Relaxed crystal structures

Rb3IO5 (Cmcm), relaxed in r2SCAN:
{"group": "Cmcm", "cell": {"a": 9.316, "b": 8.507, "c": 8.829}, "sites": [["Rb", "4c", 0, 0.197, 0.25], ["Rb", "8e", 0.2679, 0, 0], ["I", "4c", 0, 0.7367, 0.25], ["O", "4c", 0, 0.5214, 0.25], ["O", "8f", 0, 0.164, 0.5661], ["O", "8g", 0.1999, 0.7407, 0.25]]}

Li5IO6 (C2/m), relaxed in r2SCAN:
{"group": "C2/m", "cell": {"a": 5.127, "b": 8.762, "c": 5.078, "beta": 110.75}, "sites": [["I", "2b", 0, 0.5, 0], ["Li", "4g", 0, 0.1655, 0], ["Li", "2c", 0, 0, 0.5], ["Li", "4h", 0, 0.6704, 0.5], ["O", "4i", 0.2751, 0, 0.221], ["O", "8j", 0.2277, 0.3486, 0.2352]]}

Li5IO6 (C2/m), relaxed in PBE:
{"group": "C2/m", "cell": {"a": 5.217, "b": 8.895, "c": 5.163, "beta": 111.02}, "sites": [["I", "2b", 0, 0.5, 0], ["Li", "4g", 0, 0.1656, 0], ["Li", "2c", 0, 0, 0.5], ["Li", "4h", 0, 0.6664, 0.5], ["O", "4i", 0.2754, 0, 0.2195], ["O", "8j", 0.2271, 0.3489, 0.2364]]}

KBa2IO6 (P21/c), relaxed in r2SCAN:
{"group": "P2_1/n", "cell": {"a": 6.177, "b": 6.105, "c": 8.66, "beta": 89.11}, "sites": [["Ba", "4e", 0.9946, 0.5221, 0.2489], ["K", "2d", 0, 0, 0.5], ["I", "2a", 0, 0, 0], ["O", "4e", 0.0712, 0.9839, 0.2107], ["O", "4e", 0.2328, 0.1937, 0.9636], ["O", "4e", 0.185, 0.7604, 0.9577]]}

KRa2IO6 (R-3), relaxed in r2SCAN:
{"group": "R-3", "cell": {"a": 6.216, "c": 15.047}, "sites": [["Ra", "6c", 0, 0, 0.2496], ["K", "3b", 0, 0, 0.5], ["I", "3a", 0, 0, 0], ["O", "18f", 0.1743, 0.2838, 0.0723]]}

K5IO6 (C2/m), relaxed in r2SCAN:
{"group": "C2/m", "cell": {"a": 6.461, "b": 10.972, "c": 6.244, "beta": 111.09}, "sites": [["I", "2b", 0, 0.5, 0], ["K", "4g", 0, 0.1655, 0], ["K", "2c", 0, 0, 0.5], ["K", "4h", 0, 0.6691, 0.5], ["O", "4i", 0.3225, 0, 0.1862], ["O", "8j", 0.1857, 0.3766, 0.1921]]}

K5IO6 (Cm), relaxed in r2SCAN:
{"group": "Cm", "cell": {"a": 6.487, "b": 10.932, "c": 6.259, "beta": 112.3}, "sites": [["I", "2a", 0, 0.5, 0], ["K", "4b", 0.0007, 0.1657, -0.0134], ["K", "2a", 0.0433, 0, 0.4486], ["K", "4b", 0.0158, 0.6712, 0.504], ["O", "2a", 0.3244, 0, 0.1857], ["O", "2a", 0.6754, 0, 0.8176], ["O", "4b", 0.1878, 0.3758, 0.1937], ["O", "4b", 0.8119, 0.3765, 0.8037]]}

K4LiIO6 (C2/m), relaxed in r2SCAN:
{"group": "C2/m", "cell": {"a": 6.504, "b": 10.803, "c": 6.295, "beta": 122.46}, "sites": [["I", "2b", 0, 0.5, 0], ["K", "4g", 0, 0.1646, 0], ["Li", "2c", 0, 0, 0.5], ["K", "4h", 0, 0.6803, 0.5], ["O", "4i", 0.3411, 0, 0.1747], ["O", "8j", 0.2259, 0.3779, 0.2292]]}

RbK4IO6 (Cm), relaxed in r2SCAN:
{"group": "Cm", "cell": {"a": 6.494, "b": 11.009, "c": 6.284, "beta": 108.37}, "sites": [["I", "2a", 0, 0.5, 0], ["K", "4b", 0, 0.1659, -0.0064], ["Rb", "2a", 0.0229, 0, 0.4731], ["K", "4b", 0.0101, 0.6643, 0.5036], ["O", "2a", 0.3191, 0, 0.1893], ["O", "2a", 0.6814, 0, 0.8128], ["O", "4b", 0.1774, 0.3769, 0.1836], ["O", "4b", 0.8223, 0.3772, 0.8151]]}

K5IO6 (P31m), relaxed in r2SCAN:
{"group": "P31m", "cell": {"a": 6.418, "c": 6.201}, "sites": [["I", "1a", 0, 0, 0], ["K", "2b", "1/3", "2/3", 0.9733], ["K", "3c", 0.6505, 0, 0.4402], ["O", "3c", 0.2453, 0, 0.1846], ["O", "3c", 0.758, 0, 0.8294]]}
